Relaxed structures: P63/mmc Hf(10-11) on I-42d CdSnAs2(110)

6 cells of Hf(10-11) on 2 of CdSnAs2(110), with [01-1-1] along [1-11]; the film is strained by −0.8% and −4.3% in the plane and +2.1% along its normal. The learned potential PET-MAD placed the film on the substrate, for up to three pairs of terminations. DFT then relaxed up to 6 Å on each side of the interface, with the rest of the substrate held and the rest of the film rigid, and the same atoms of each slab alone.

The interface (As44Cd22Hf60Sn22), relaxed in r2SCAN+rVV10:
148
Lattice="7.3937 0 0 2.7411 14.0365 0 0 0 48" pbc="T T F"
As 2.459 6.305 6.869
As 7.526 13.323 6.869
As 7.243 2.714 7.138
As 4.917 9.732 7.138
Sn 6.97 0.182 7.729
Cd 2.219 3.846 7.725
Sn 4.644 7.2 7.729
Cd 7.287 10.865 7.725
Cd 1.462 6.981 9.258
Cd 6.529 13.999 9.258
Sn 6.2 3.55 9.387
As 6.321 6.177 9.419
Sn 3.874 10.568 9.387
As 3.995 13.195 9.419
As 3.746 2.615 9.46
As 8.813 9.633 9.46
Cd 7.38 0.013 11.606
As 7.421 2.658 11.558
Sn 2.511 3.5 11.587
As 2.559 6.132 11.559
Cd 5.054 7.031 11.606
As 5.094 9.677 11.558
Sn 7.579 10.518 11.587
As 7.626 13.15 11.559
Sn 3.697 0 13.737
As 3.737 2.616 13.718
Cd 6.231 3.509 13.737
Sn 1.371 7.018 13.737
As 8.805 9.634 13.718
Cd 3.904 10.527 13.737
As 6.294 6.157 13.756
As 3.968 13.175 13.756
Sn 0 0 15.901
As 7.434 2.616 15.921
Cd 2.534 3.509 15.901
As 2.597 6.157 15.882
Sn 5.067 7.018 15.901
As 5.108 9.634 15.921
Cd 7.601 10.527 15.901
As 7.664 13.175 15.882
As 6.271 6.125 18.046
As 3.945 13.143 18.046
Cd 3.697 0 18.065
As 3.76 2.648 18.085
Sn 6.231 3.509 18.065
Cd 1.371 7.018 18.065
As 8.828 9.666 18.085
Sn 3.904 10.527 18.065
Cd 0 0 20.229
As 7.457 2.648 20.21
Sn 2.534 3.509 20.229
As 2.574 6.125 20.249
Cd 5.067 7.018 20.229
As 5.131 9.666 20.21
Sn 7.601 10.527 20.229
As 7.642 13.143 20.249
Sn 3.697 0 22.393
As 3.737 2.616 22.374
Cd 6.231 3.509 22.393
As 6.294 6.157 22.413
Sn 1.371 7.018 22.393
As 8.805 9.634 22.374
Cd 3.904 10.527 22.393
As 3.968 13.175 22.413
Cd 2.323 3.552 24.387
As 2.662 6.144 24.485
Sn 5.09 7.131 24.495
Cd 7.534 10.458 24.524
As 7.7 13.101 24.529
As 7.305 2.572 24.62
Sn 2.771 13.987 24.583
As 5.024 9.724 24.658
As 3.473 2.586 26.546
As 6.346 6.136 26.526
Sn 5.871 3.556 26.589
As 8.818 9.493 26.611
As 4.039 13.141 26.724
Cd 1.576 6.82 26.782
Cd 6.644 13.999 26.761
Sn 3.821 10.471 26.931
Sn 7.426 9.866 28.722
Cd 0.416 0.501 28.764
Cd 5.945 7.273 28.822
Sn 2.867 2.904 29.017
As 6.502 3.316 29.095
As 2.439 5.861 29.159
As 7.526 13.958 29.302
As 3.976 9.65 29.501
Hf 2.523 0.277 31.03
Hf 0.594 2.603 31.04
Hf 5.812 5.043 30.98
Hf 3.734 7.404 30.995
Hf 7.166 12.015 31.101
Hf 4.914 2.098 31.209
Hf 8.211 6.828 31.24
Hf 6.203 9.139 31.209
Hf 9.187 9.704 31.165
Hf 4.197 11.549 31.39
Hf 2.912 4.49 31.461
Hf 9.571 13.801 31.466
Hf 7.798 4.594 33.401
Hf 5.776 6.898 33.429
Hf 2.44 2.223 33.489
Hf 3.817 9.271 33.509
Hf 9.193 11.589 33.501
Hf 7.175 13.955 33.523
Hf 6.816 1.758 33.82
Hf 4.825 4.053 33.791
Hf 2.758 6.451 33.805
Hf 8.142 8.738 33.821
Hf 6.192 11.079 33.835
Hf 4.187 13.443 33.794
Hf 4.443 1.873 35.933
Hf 2.435 4.212 35.933
Hf 7.821 6.552 35.933
Hf 5.813 8.891 35.933
Hf 3.805 11.23 35.933
Hf 9.191 13.57 35.933
Hf 1.399 1.387 36.276
Hf 6.785 3.726 36.276
Hf 4.777 6.066 36.276
Hf 2.77 8.405 36.276
Hf 8.156 10.744 36.276
Hf 6.148 13.084 36.276
Hf 6.429 1.503 38.4
Hf 4.421 3.842 38.4
Hf 2.413 6.182 38.4
Hf 7.799 8.521 38.4
Hf 5.791 10.861 38.4
Hf 3.784 13.2 38.4
Hf 3.408 0.996 38.827
Hf 1.4 3.336 38.827
Hf 6.786 5.675 38.827
Hf 4.779 8.015 38.827
Hf 2.771 10.354 38.827
Hf 8.157 12.693 38.827
Hf 0.957 1.093 40.811
Hf 6.343 3.432 40.811
Hf 4.335 5.771 40.811
Hf 2.327 8.111 40.811
Hf 7.713 10.45 40.811
Hf 5.705 12.79 40.811
Hf 5.383 0.608 41.133
Hf 3.375 2.948 41.133
Hf 1.368 5.287 41.133
Hf 6.754 7.626 41.133
Hf 4.746 9.966 41.133
Hf 2.738 12.305 41.133

The strained slab of P63/mmc Hf(10-11) alone (Hf60), relaxed in r2SCAN+rVV10:
60
Lattice="7.3937 0 0 2.7411 14.0365 0 0 0 24" pbc="T T F"
Hf 2.453 0.277 6.962
Hf 7.839 2.616 6.963
Hf 5.832 4.955 6.963
Hf 3.824 7.295 6.963
Hf 9.21 9.634 6.962
Hf 7.202 11.974 6.963
Hf 4.882 2.118 7.331
Hf 2.874 4.457 7.331
Hf 8.26 6.797 7.331
Hf 6.253 9.136 7.331
Hf 4.245 11.476 7.331
Hf 9.631 13.815 7.331
Hf 2.403 2.231 9.333
Hf 7.789 4.571 9.333
Hf 5.781 6.91 9.333
Hf 3.774 9.249 9.333
Hf 9.16 11.589 9.333
Hf 7.152 13.928 9.333
Hf 6.798 1.727 9.706
Hf 4.79 4.066 9.706
Hf 2.783 6.405 9.706
Hf 8.169 8.745 9.706
Hf 6.161 11.084 9.706
Hf 4.153 13.424 9.706
Hf 4.459 1.877 11.826
Hf 2.452 4.216 11.826
Hf 7.838 6.555 11.826
Hf 5.83 8.895 11.826
Hf 3.822 11.234 11.826
Hf 9.208 13.574 11.826
Hf 1.416 1.39 12.169
Hf 6.802 3.73 12.169
Hf 4.794 6.069 12.169
Hf 2.787 8.409 12.169
Hf 8.172 10.748 12.169
Hf 6.165 13.087 12.169
Hf 6.445 1.507 14.294
Hf 4.438 3.846 14.294
Hf 2.43 6.185 14.294
Hf 7.816 8.525 14.294
Hf 5.808 10.864 14.294
Hf 3.8 13.204 14.294
Hf 3.425 1 14.72
Hf 1.417 3.339 14.72
Hf 6.803 5.679 14.72
Hf 4.795 8.018 14.72
Hf 2.788 10.358 14.72
Hf 8.174 12.697 14.72
Hf 0.974 1.096 16.705
Hf 6.359 3.436 16.705
Hf 4.352 5.775 16.705
Hf 2.344 8.114 16.705
Hf 7.73 10.454 16.705
Hf 5.722 12.793 16.705
Hf 5.4 0.612 17.027
Hf 3.392 2.951 17.027
Hf 1.384 5.291 17.027
Hf 6.77 7.63 17.027
Hf 4.763 9.97 17.027
Hf 2.755 12.309 17.027
